Relaxed structures: amorphous As11Te50Se39

A learned potential made each cell by melting and quenching, and DFT then relaxed it at 0 K.

A cell of the glass, with its volume free (As10Se38Te49), relaxed in r2SCAN+rVV10:
97
Lattice="14.7263 0 0 0 14.7263 0 0 0 14.7263" pbc="T T T"
Te 14.586 1.05 0.19
Te 3.66 10.962 0.266
Te 11.177 3.663 0.594
Te 0.196 5.684 0.571
Se 2.029 3.937 0.719
Se 2.583 14.659 0.844
Te 3.119 8.201 1.202
Te 6.211 14.653 1.223
Se 10.8 6.332 1.324
Te 8.946 14.687 1.328
Se 13.737 13.587 1.359
Te 5.168 4.679 1.641
Se 12.472 9.495 1.855
Te 8.862 11.623 1.854
Te 1.37 12.738 2.069
Te 7.748 5.657 2.159
Te 13.398 3.553 2.913
Te 8.455 9.081 3.118
Te 6.256 12.319 3.066
Se 8.693 3.561 3.301
Te 13.812 10.746 3.7
Te 5.832 1.609 3.84
Te 1.024 8.758 3.845
Se 4.091 5.209 3.921
Te 13.162 1.068 4.224
Te 10.578 12.576 4.326
Te 1.511 0.275 4.457
Se 0.777 4.096 4.482
Te 8.746 14.705 4.461
Te 5.04 8.407 4.564
Te 4.386 14.114 4.745
Te 10.493 4.733 4.834
Te 10.532 8.913 5.012
Te 2.871 10.536 5.167
As 6.2 5.026 5.258
Te 6.752 10.463 5.487
Se 13.018 6.045 6.025
Se 6.085 2.88 6.256
Te 2.315 2.144 6.397
Te 0.775 12.188 6.357
As 14.513 4.192 6.645
Se 7.756 13.677 6.644
Se 11.601 13.366 6.652
Te 12.935 2.031 6.811
Se 2.589 6.703 6.775
Se 9.17 5.377 6.901
Te 8.877 8.009 6.963
Se 5.147 6.44 7.089
Te 4.827 11.723 7.329
Te 12.384 9.549 7.9
Te 0.421 9.93 8.015
Se 3.28 0.487 8.146
As 9.696 13.65 8.13
Te 12.59 6.878 8.423
Se 3.802 9.701 8.543
Se 9.02 2.255 8.65
Se 1.903 5.767 8.741
Se 5.15 4.721 8.813
Se 9.617 11.353 8.936
Te 14.603 13.783 9.407
Te 6.932 1 9.569
Te 12.324 3.611 9.643
Se 1.745 0.735 9.891
As 7.613 11.855 10.204
Se 9.484 6.617 10.318
Se 2.611 7.367 10.319
Se 6.955 9.565 10.273
Se 11.216 14.526 10.5
As 10.403 2.065 10.613
As 4.608 10.023 10.844
Te 0.717 11.481 10.832
Se 4.546 12.42 10.804
Te 5.259 6.173 10.948
Te 7.847 4.898 11.259
Te 11.497 5.453 11.584
Se 1.072 3.933 11.777
Te 0.187 7.911 11.864
Te 13.376 0.222 11.95
Te 7.341 0.769 12.229
As 10.119 10.372 12.463
Se 8.45 12.147 12.48
Se 3.86 2.441 12.587
Se 1.117 12.973 12.903
As 2.872 4.563 13.141
Se 12.663 8.496 13.212
Te 3.678 13.379 13.177
Se 6.139 2.805 13.276
Se 1.767 9.021 13.52
Te 13.538 3.979 13.569
Se 11.45 11.829 13.83
Se 7.967 5.358 13.933
As 9.958 6.818 13.872
Se 5.912 10.185 14.002
Se 8.909 8.992 14.132
Te 11.757 0.864 14.335
As 13.323 10.424 14.48
Te 5.579 7.66 14.72

A cell of the glass, with its volume free (As12Se39Te50), relaxed in r2SCAN+rVV10:
101
Lattice="14.8586 0 0 0 14.8586 0 0 0 14.8586" pbc="T T T"
Se 12.103 9.048 0.206
Se 8.288 13.785 0.247
Se 1.29 4.289 0.339
Te 8.405 5.043 0.296
Te 2.854 7.672 0.415
Te 1.743 14.4 0.383
As 11.197 1.512 0.713
Se 5.56 0.919 0.834
Se 13.55 2.12 0.831
As 7.406 11.695 1.05
As 3.353 5.255 1.232
Te 0.767 10.882 1.21
Se 5.279 8.149 1.384
Te 12.861 12.896 1.769
Te 3.345 1.739 1.898
Te 3.364 11.676 2.167
Te 10.725 3.663 2.308
Se 9.261 10.736 2.302
Te 14.765 0.574 2.579
Te 10.882 14.613 2.703
As 6.961 0.124 2.769
Se 6.325 12.645 3.012
Se 5.113 3.212 3.312
Se 9.871 6.892 3.295
Se 2.644 5.954 3.431
Te 4.387 9.406 3.434
Se 8.622 3.092 3.608
Te 0.207 9.538 3.55
As 7.822 8.072 3.832
Te 12.012 10.81 4.376
Se 1.6 2.968 4.541
Te 13.038 5.431 4.496
Te 9.486 12.122 4.5
Se 6.176 6.427 4.69
Se 5.758 0.697 4.802
Te 2.227 0.482 4.923
As 3.623 4.274 4.894
Te 0.154 11.876 5.071
Se 12.68 1.768 5.252
Te 3.017 12.107 5.257
Se 0.02 6.891 5.619
Te 10.786 6.716 5.726
As 9.37 2.974 5.914
Se 8.743 8.887 5.86
Se 6.074 13.462 6.143
Se 9.211 0.588 6.337
Se 7.128 3.278 6.766
Te 11.715 0.103 6.912
Te 2.616 8.639 6.875
Te 12.111 9.435 6.87
Te 13.638 3.516 6.967
Te 6.917 5.801 7.041
Se 0.748 14.701 6.953
Te 6.351 9.514 7.178
As 14.319 7.655 7.897
Se 9.274 12.032 7.893
Se 13.492 11.414 8.017
Te 2.457 12.873 8.053
Te 5.004 14.247 8.293
Se 1.86 6.674 8.402
Se 12.634 6.02 8.517
Se 4.313 4.03 8.619
Te 2.576 2.286 8.925
Te 3.995 10.222 8.859
As 8.044 10.302 9.092
Te 13.471 1.81 9.195
Se 8.159 0.434 9.534
Te 9.917 3.808 9.48
Te 10.308 13.403 9.825
Se 4.985 7.32 10.015
Se 0.475 3.421 10.083
Te 9.024 6.239 10.266
Te 12.446 11.27 10.349
Te 11.56 7.559 10.557
As 2.666 7.708 10.625
Te 6.315 11.613 10.618
Te 5.568 5.036 11.003
Se 0.533 14.121 11.074
Te 3.414 0.681 11.307
Se 14.542 8.292 11.274
As 10.405 2.218 11.549
Te 0.191 11.653 11.597
Te 7.278 0.183 11.898
Se 5.417 2.142 11.863
Se 2.363 5.701 11.892
Te 9.515 9.408 11.974
As 14.818 6.115 12.101
Se 3.216 11.848 12.079
Te 6.501 9.437 12.483
Te 9.342 13.038 12.776
Se 8.531 2.239 13.049
Te 11.89 3.774 13.046
Se 3.762 9.745 12.986
Te 12.035 14.229 13.136
Te 14.641 0.66 13.23
Te 6.42 6.304 13.667
Se 10.508 5.801 13.845
Te 4.242 13.6 13.762
Se 12.235 11.378 14.526
Te 9.616 8.708 14.651
Te 14.732 6.385 14.801

A cell of the glass, with its volume free (As10Se38Te49), relaxed in r2SCAN+rVV10:
97
Lattice="14.7471 0 0 0 14.7471 0 0 0 14.7471" pbc="T T T"
Te 0.102 3.618 0.243
Se 2.153 10.773 0.26
As 14.427 10.763 0.326
Te 9.642 7.452 0.479
Se 11.677 12.153 0.534
Se 9.953 5.101 1.152
As 2.389 8.696 1.5
Te 9.657 0.17 1.607
Te 6.172 0.935 1.642
As 0.534 5.926 1.561
Te 3.478 1.688 1.688
Se 7.302 7.996 1.843
Te 6.331 5.707 1.9
Te 14.126 12.815 1.875
Se 6.967 12.131 2.099
Te 11.352 8.488 2.612
Se 0.349 8.832 2.728
Te 2.215 12.656 2.768
Se 12.517 2.313 2.89
Se 2.317 4.968 2.932
Se 9.062 2.167 3.109
Te 11.982 5.857 3.167
Se 4.816 9.732 3.742
Se 8.189 10.904 3.696
Te 5.763 13.823 3.707
Se 11.694 12.011 3.87
Se 14.511 2.341 4.109
Te 3.826 1.805 4.605
As 10.863 2.509 4.665
Se 5.701 3.648 4.843
Te 1.95 10.289 4.792
Te 9.485 12.887 4.828
Se 1.998 14.152 4.863
Te 5.01 7.462 5.015
Te 2.47 6.366 5.073
Te 14.266 0.036 5.23
Se 13.684 6.331 5.232
Te 9.763 5.293 5.441
Te 12.583 10.214 5.434
Se 5.604 11.133 5.491
Te 8.936 7.952 5.838
Se 11.046 0.547 6.001
Se 0.005 11.438 6.162
As 4.648 3.971 6.993
Te 3.428 11.439 6.955
Se 12.905 3.355 7.167
As 12.546 5.718 7.297
Se 6.007 2.042 7.615
Te 0.216 8.479 7.571
Te 8.692 3.932 7.694
Se 5.989 5.83 7.956
Te 12.392 13.121 8.011
Te 4.033 7.5 8.129
Se 10.126 8.23 8.095
Te 8.169 13.83 8.13
Se 2.729 0.205 8.198
Te 1.413 2.396 8.283
As 9.307 10.549 8.33
Se 14.697 6.098 8.499
As 11.191 2.222 8.56
Se 7.062 9.846 8.765
Te 6.078 12.257 9.004
Te 4.816 0.892 9.641
Se 1.414 11.908 9.624
Te 12.507 10.992 9.715
Te 12.723 0.362 9.969
Te 9.945 5.465 9.957
Te 0.952 9.431 10.156
Te 9.285 0.287 10.363
Te 4.357 4.156 10.6
Se 10.091 11.003 10.568
Te 0.35 2.08 10.733
Se 11.434 3.507 10.671
Te 3.245 6.76 10.758
Te 7.384 2.285 10.963
Se 7.509 7.721 11.275
Te 11.757 7.439 11.37
Te 13.94 5.911 11.673
Te 3.193 12.663 11.659
Te 3.849 9.698 11.797
Te 2.348 3.664 12.514
As 6.843 13.765 12.586
Te 7.893 10.12 12.702
Te 7.996 5.868 12.932
Se 14.341 11.909 12.873
Se 1.535 14.048 13.135
As 12.216 13.08 13.172
Te 3.587 1.028 13.353
Se 7.052 1.362 13.378
Se 12.923 4.784 13.836
Se 8.472 12.617 13.82
Se 12.973 0.586 13.863
Se 4.817 13.284 13.917
Te 10.546 1.375 13.986
Te 5.432 9.715 13.98
Te 5.492 5.37 14.053
Se 1.715 7.104 14.544

A cell of the glass, with its volume free (As12Se40Te51), relaxed in r2SCAN+rVV10:
103
Lattice="14.953 0 0 0 14.953 0 0 0 14.953" pbc="T T T"
Se 6.756 3.085 0.239
Te 14.619 12.03 0.372
Se 3.073 3.678 0.507
Te 11.942 14.566 0.522
Se 3.471 12.104 0.614
Te 8.522 5.305 0.751
Te 8.645 12.485 0.886
Te 10.372 7.587 1.059
Te 10.287 1.768 1.162
Te 2.454 6.16 1.237
Te 13.93 9.383 1.203
Te 14.172 5.271 1.831
Se 13.772 0.483 2.061
Se 6.47 7.307 2.135
Se 3.859 14.129 2.078
Te 2.027 9.171 2.192
Te 1.945 2.124 2.318
Te 10.324 10.59 2.464
As 5.543 5.08 2.636
Se 11.843 4.409 2.66
Se 10.802 6.386 3.358
Se 6.38 10.858 3.401
As 2.258 13.073 3.482
Te 4.802 8.746 3.574
Se 3.545 5.914 3.712
Se 14.195 11.958 3.765
Te 8.237 0.568 3.932
Te 0.471 3.969 3.942
Te 4.338 2.194 3.98
Se 10.639 12.661 4.091
As 13.712 14.273 4.192
Se 7.202 4.896 4.395
Se 1.122 0.053 4.503
Se 11.922 9.278 4.478
Se 1.2 9.329 4.691
Te 5.697 13.566 5.244
Te 8.365 8.353 5.324
As 12.327 11.477 5.329
Se 10.319 0.808 5.377
Se 13.874 6.481 5.42
Se 3.47 12.266 5.435
As 1.248 7.168 5.709
Te 6.913 2.699 5.787
Te 7.292 10.897 5.909
Te 2.605 2.479 6.277
Te 10.039 4.521 6.69
Se 12.329 3.518 6.978
Te 10.77 7.872 7.029
As 9.405 14.178 6.973
Se 3.611 4.686 7.087
As 7.074 6.663 7.082
Se 4.938 7.711 7.265
Se 1.084 13.505 7.315
Te 5.541 0.205 7.588
As 13.838 5.339 7.577
Se 1.312 7.997 7.984
Te 14.271 0.328 8.128
Te 5.851 3.996 8.236
Se 10.763 10.305 8.169
Te 5.05 10.084 8.393
Se 0.677 2.48 8.508
Te 14.381 9.656 8.452
Te 11.469 13.352 8.467
Se 8.448 10.35 8.684
Te 8.689 0.907 8.9
Se 12.519 6.774 8.915
Te 1.172 11.701 9.135
Te 8.56 7.398 9.221
Te 9.133 4.54 9.321
Te 5.312 13.122 9.485
Se 1.692 5.289 9.612
Te 11.184 0.562 10.236
Te 2.807 14.301 10.473
Te 2.563 3.081 10.607
Se 3.682 9.692 10.61
Se 5.194 6.256 10.735
Te 14.832 0.185 11.24
Te 14.868 5.657 11.434
As 5.55 8.562 11.589
Te 7.736 13.283 11.731
Te 6.452 0.885 11.791
Te 13.088 12.874 11.762
Se 11.159 7.125 11.965
As 12.835 8.862 12.031
Te 4.039 4.818 12.527
Se 9.419 2.645 12.584
Te 0.364 11.513 12.728
Te 3.918 0.39 12.902
Se 12.743 2.404 12.923
Se 11.501 10.574 12.89
Te 1.87 6.757 13.066
Te 9.256 8.546 13.055
Te 7.681 6.192 13.195
Se 9.614 13.34 13.526
Se 0.762 0.218 13.781
Se 4.879 8.358 13.948
Te 5.343 12.513 13.869
Se 14.197 7.987 14.062
As 11.057 3.533 14.181
Se 2.891 9.652 14.205
As 8.142 1.421 14.287
Te 0.002 2.633 14.262
Te 6.992 10.418 14.818

A cell of the glass, with its volume free (As10Se38Te49), relaxed in r2SCAN+rVV10:
97
Lattice="14.7046 0 0 0 14.7046 0 0 0 14.7046" pbc="T T T"
Te 3.412 9.597 0.229
Te 14.694 12.11 0.187
Te 12.383 0.881 0.272
Se 8.982 1.592 0.548
Se 7.334 11.764 0.63
Te 2.848 12.334 0.625
Te 10.323 9.681 0.713
Se 7.39 3.154 1.315
Te 13.711 3.061 1.537
Se 2.299 0.747 1.672
Te 4.867 1.902 1.764
Te 6.16 13.77 1.927
Te 9.268 7.275 2.054
Te 14.002 14.153 2.062
Se 3.545 5.864 2.296
As 8.846 11.093 2.343
Se 9.974 13.288 2.317
Te 13.524 7.709 2.584
Se 5.809 9.082 2.827
Se 11.826 3.95 3.226
Te 5.919 5.526 3.294
Se 1.909 9.313 3.628
Te 4.078 10.689 3.821
Te 12.022 13.109 3.803
Te 14.295 5.411 3.873
Te 8.167 1.846 4.103
Te 2.76 13.702 4.286
Se 8.676 4.483 4.355
Te 13.129 9.616 4.507
Te 5.161 3.006 4.623
Te 2.429 6.183 4.552
Te 6.852 8.257 5.008
Se 2.636 3.647 5.121
Te 11.847 2.374 5.303
Te 10.299 10.007 5.331
Te 0.4 14.448 5.477
Te 5.157 14.597 5.602
Se 7.52 10.642 5.753
As 1.308 9.879 5.973
Se 11.306 6.224 6.208
Te 8.238 0.664 6.605
Te 14.026 3.111 6.733
As 9.388 4.753 6.692
Se 0.139 7.976 6.897
Se 3.369 9.069 7.117
Te 11.816 13.748 7.215
Se 8.147 6.723 7.467
Te 6.678 3.208 7.562
Te 5.678 5.9 7.764
Se 3.103 12.784 8.024
Te 12.715 5.259 8.068
Te 10.621 9.844 8.068
Se 12.67 11.533 8.11
Te 0.609 13.236 8.216
Te 4.075 0.461 8.294
Se 2.345 5.363 8.347
Te 6.534 10.121 8.32
As 1.925 7.749 8.557
Te 8.419 11.843 9.334
Se 10.865 0.033 9.419
Se 0.866 1.955 9.769
Se 7.7 2.938 10.017
As 10.078 3.385 10.004
Se 14.283 9.566 10.222
Se 10.293 5.789 10.444
Te 6.688 13.876 10.641
Te 4.962 4.32 10.725
Se 2.575 5.278 10.728
Se 5.345 9.057 10.672
As 8.062 6.532 10.836
Te 2.976 11.038 10.907
As 12.694 7.872 10.982
Se 0.921 12.727 11.015
Se 12.624 14.645 10.964
Se 13.635 2.106 11.09
Se 14.1 5.878 11.073
Te 2.605 0.581 11.153
Se 8.913 8.564 11.739
Se 11.538 11.707 11.689
Se 4.535 2.252 12.21
As 13.655 10.723 12.276
Se 10.272 2.821 12.385
Se 8.653 13.975 12.35
As 6.824 9.509 12.479
Te 1.855 9.174 12.707
Te 4.538 12.958 12.739
As 8.228 1.585 12.949
Te 7.485 5.357 13.281
Se 12.825 8.572 13.259
Te 13.685 5.076 13.471
Te 2.807 4.238 13.836
Te 6.012 7.538 14.135
Te 11.219 12.426 14.149
Te 1.3 1.99 14.274
Se 5.734 0.205 14.372
Te 9.991 5.723 14.684
Se 1.007 6.012 14.669

A cell of the glass, with its volume free (As12Se40Te51), relaxed in r2SCAN+rVV10:
103
Lattice="14.953 0 0 0 14.953 0 0 0 14.953" pbc="T T T"
Te 3.014 13.287 0.079
Se 8.781 3.5 0.298
Te 12.74 0.227 0.426
Se 0.107 10.507 0.581
Te 7.63 8.905 0.702
Se 1.859 7.331 0.793
Te 13.109 6.404 0.962
Se 13.634 3.971 1.297
As 10.471 6.34 1.338
Te 5.525 12.456 1.357
Te 3.711 1.024 1.533
As 7.297 2.26 1.751
Te 9.809 12.481 1.921
Te 11.744 10.539 2.024
As 0.963 9.006 2.268
Se 10.134 8.5 2.467
Te 3.404 10.146 2.453
Se 6.168 4.241 2.602
Te 2.383 5.481 2.592
Te 14.404 13.088 2.7
Te 10.932 2.87 2.945
Se 5.547 14.209 3.069
Se 8.749 1.716 3.621
Se 10.617 5.316 3.583
Te 6.611 9.657 3.722
Te 4.293 2.792 3.772
Se 0.305 5.601 4.02
Te 0.337 1.717 4.136
Se 13.503 14.838 4.343
Se 2.861 11.766 4.357
As 0.429 11.35 4.544
Te 3.937 7.542 4.682
Se 12.94 8.008 4.678
Se 8.772 10.75 4.653
Te 2.538 0.54 5.221
As 0.408 7.747 5.272
Te 7.586 5.655 5.374
Te 12.292 10.379 5.367
Se 8.178 12.887 5.402
Se 13.096 3.664 6.031
Te 5.27 9.518 6.212
Te 4.991 5.47 6.277
Se 0.306 12.778 6.446
Te 11.396 5.535 6.761
Se 5.29 13.33 7.042
Te 10.96 0.5 7.067
Se 1.797 3.885 7.06
Se 11.028 12.865 7.059
Te 8.644 7.545 7.155
Se 0.17 6.846 7.401
Se 8.413 0.572 7.478
As 2.6 1.721 7.67
Se 4.945 2.436 7.777
Te 7.334 11.861 7.843
Se 14.548 1.027 7.91
As 10.315 3.433 7.945
Te 1.952 11.24 7.937
As 14.493 3.475 7.99
Se 12.729 10.037 7.951
As 12.919 12.388 8.543
Se 4.436 7.533 8.753
Se 8.175 3.99 8.915
Te 3.585 13.561 8.867
Te 8.402 6.423 9.696
Te 8.224 14.237 9.676
Te 12.54 5.967 9.796
Se 11.807 3.478 9.868
Te 0.462 8.256 9.941
Te 5.324 1.227 10.062
Te 3.784 9.662 10.117
As 14.158 0.471 10.283
Se 4.277 5.723 10.272
Te 9.166 9.662 10.267
Te 0.329 11.319 10.299
Te 1.702 5.281 10.35
Te 6.234 10.982 10.478
Se 11.458 12.664 10.506
Se 1.011 13.925 10.791
Se 11.577 9.096 11.228
Se 0.155 2.43 11.419
Se 8.584 1.389 11.492
Se 3.993 2.705 11.743
Te 10.988 0.88 12.017
As 2.077 1.327 12.418
Te 12.814 11.862 12.516
Te 12.684 5.719 12.651
Te 0.21 8.418 12.735
Se 4.061 13.392 12.704
Se 10.152 6.114 12.945
Te 4.866 7.596 12.864
Te 1.163 5.572 12.963
Te 7.877 12.634 12.954
Te 6.183 14.879 13.024
Se 8.562 9.452 13.071
As 10.729 8.442 13.388
Se 14.048 14.045 13.437
Te 6.85 3.768 13.571
Te 1.947 10.496 13.72
Te 12.211 2.674 14.079
Te 9.999 13.892 14.446
Se 5.312 9.444 14.631
Te 5.094 5.558 14.735
Te 1.596 2.226 14.857
